Relaxed crystal structures

Cu3Mn3O8 (P43212), relaxed in r2SCAN+rVV10:
{"group": "P4_32_12", "cell": {"a": 8.134, "c": 8.395}, "sites": [["Cu", "4a", 0.1282, 0.1282, 0], ["Cu", "8b", 0.0146, 0.7577, 0.8691], ["Mn", "4a", 0.629, 0.629, 0], ["Mn", "8b", 0.1195, 0.3757, 0.7396], ["O", "8b", 0.0992, 0.1449, 0.7357], ["O", "8b", 0.1129, 0.3725, 0.9677], ["O", "8b", 0.1159, 0.6306, 0.2585], ["O", "8b", 0.1185, 0.8514, 0.4774]]}

Cu2MgMn3O8 (P4332), relaxed in r2SCAN+rVV10:
{"group": "P4_332", "cell": {"a": 8.227}, "sites": [["Cu", "8c", 0.0068, 0.0068, 0.0068], ["Mg", "4b", 0.625, 0.625, 0.625], ["Mn", "12d", 0.125, 0.3803, 0.8697], ["O", "8c", 0.3836, 0.3836, 0.3836], ["O", "24e", 0.1504, 0.8573, 0.1258]]}

La2CuMnO6 (P-1), relaxed in r2SCAN+rVV10:
{"group": "P-1", "cell": {"a": 5.515, "b": 5.57, "c": 7.573, "alpha": 89.59, "beta": 89.68, "gamma": 86.62}, "sites": [["La", "2i", 0.0202, 0.4957, 0.25], ["La", "2i", 0.4737, 0.9969, 0.7499], ["Cu", "1a", 0, 0, 0], ["Cu", "1h", 0.5, 0.5, 0.5], ["Mn", "1b", 0, 0, 0.5], ["Mn", "1e", 0.5, 0.5, 0], ["O", "2i", 0.006, 0.0702, 0.7462], ["O", "2i", 0.2247, 0.7326, 0.5397], ["O", "2i", 0.2264, 0.7193, 0.9607], ["O", "2i", 0.2541, 0.2077, 0.4649], ["O", "2i", 0.2922, 0.2467, 0.0341], ["O", "2i", 0.4871, 0.5702, 0.2461]]}

CaLaCuMnO6 (Pc), relaxed in r2SCAN+rVV10:
{"group": "Pn", "cell": {"a": 5.372, "b": 5.373, "c": 7.575, "beta": 89.98}, "sites": [["La", "2a", 0.995, 0.7728, 0.25], ["Ca", "2a", 0.0062, 0.7121, 0.751], ["Cu", "2a", -0.0045, 0.2473, 0.0001], ["Mn", "2a", 0.498, 0.7482, -0.0031], ["O", "2a", 0.0736, 0.2422, 0.2562], ["O", "2a", 0.9411, 0.2631, 0.7458], ["O", "2a", 0.7048, 0.032, 0.0406], ["O", "2a", 0.2802, 0.4798, 0.9708], ["O", "2a", 0.2191, 0.9609, 0.9636], ["O", "2a", 0.7723, 0.5336, 0.0326]]}

CuMnCrO4 (Imma), relaxed in r2SCAN+rVV10:
{"group": "Imma", "cell": {"a": 5.848, "b": 5.805, "c": 8.241}, "sites": [["Mn", "4a", 0, 0, 0], ["Cr", "4d", 0.25, 0.25, 0.75], ["Cu", "4e", 0, 0.25, 0.377], ["O", "8h", 0, 0.9779, 0.2315], ["O", "8i", 0.2203, 0.25, 0.9906]]}

CuMnRhO4 (Imma), relaxed in r2SCAN+rVV10:
{"group": "Imma", "cell": {"a": 6.039, "b": 5.804, "c": 8.281}, "sites": [["Mn", "4a", 0, 0, 0], ["Rh", "4d", 0.25, 0.25, 0.75], ["Cu", "4e", 0, 0.25, 0.3832], ["O", "8h", 0, 0.9836, 0.2311], ["O", "8i", 0.2157, 0.25, 0.9967]]}

CuMnRhO4 (Imma), relaxed in HSE06+D3:
{"group": "Imma", "cell": {"a": 6.039, "b": 5.762, "c": 8.268}, "sites": [["Mn", "4a", 0, 0, 0], ["Rh", "4d", 0.25, 0.25, 0.75], ["Cu", "4e", 0, 0.25, 0.3835], ["O", "8h", 0, 0.9799, 0.228], ["O", "8i", 0.2105, 0.25, 0.9943]]}

CuMnGaO4 (Imma), relaxed in r2SCAN+rVV10:
{"group": "Imma", "cell": {"a": 5.861, "b": 5.812, "c": 8.298}, "sites": [["Mn", "4a", 0, 0, 0], ["Ga", "4d", 0.25, 0.25, 0.75], ["Cu", "4e", 0, 0.25, 0.3769], ["O", "8h", 0, 0.9753, 0.232], ["O", "8i", 0.2206, 0.25, 0.9917]]}

Cu2CdMn3O8 (P4332), relaxed in r2SCAN+rVV10:
{"group": "P4_332", "cell": {"a": 8.366}, "sites": [["Cu", "8c", 0.0149, 0.0149, 0.0149], ["Cd", "4b", 0.625, 0.625, 0.625], ["Mn", "12d", 0.125, 0.3927, 0.8573], ["O", "8c", 0.3762, 0.3762, 0.3762], ["O", "24e", 0.1676, 0.8529, 0.1078]]}

Cu2Mn3GaO8 (P43212), relaxed in r2SCAN+rVV10:
{"group": "P4_32_12", "cell": {"a": 8.308, "c": 8.209}, "sites": [["Ga", "4a", 0.1303, 0.1303, 0], ["Cu", "8b", -0.0017, 0.7554, 0.8785], ["Mn", "4a", 0.6253, 0.6253, 0], ["Mn", "8b", 0.1233, 0.3794, 0.7508], ["O", "8b", 0.1178, 0.1496, 0.7599], ["O", "8b", 0.1127, 0.3689, 0.9857], ["O", "8b", 0.1086, 0.6259, 0.2691], ["O", "8b", 0.1085, 0.8549, 0.4889]]}

Cu3Mg3MnO8 (C2/m), relaxed in r2SCAN+rVV10:
{"group": "C2/m", "cell": {"a": 10.592, "b": 5.754, "c": 5.584, "beta": 118.66}, "sites": [["Cu", "2a", 0, 0, 0], ["Cu", "4e", 0.25, 0.25, 0], ["Mg", "2d", 0, 0.5, 0.5], ["Mg", "4f", 0.25, 0.25, 0.5], ["Mn", "2c", 0, 0, 0.5], ["O", "4i", 0.209, 0, 0.7285], ["O", "4i", 0.2782, 0, 0.2631], ["O", "8j", 0.0279, 0.2267, 0.2869]]}

Cu2ZnMn3O8 (P4332), relaxed in r2SCAN+rVV10:
{"group": "P4_332", "cell": {"a": 8.245}, "sites": [["Cu", "8c", 0.0074, 0.0074, 0.0074], ["Zn", "4b", 0.625, 0.625, 0.625], ["Mn", "12d", 0.125, 0.3815, 0.8685], ["O", "8c", 0.3831, 0.3831, 0.3831], ["O", "24e", 0.1521, 0.8567, 0.123]]}

Cu2ZnMn3O8 (P4332), relaxed in HSE06+D3:
{"group": "P4_332", "cell": {"a": 8.241}, "sites": [["Cu", "8c", 0.0105, 0.0105, 0.0105], ["Zn", "4b", 0.625, 0.625, 0.625], ["Mn", "12d", 0.125, 0.3838, 0.8662], ["O", "8c", 0.3831, 0.3831, 0.3831], ["O", "24e", 0.1571, 0.854, 0.1229]]}
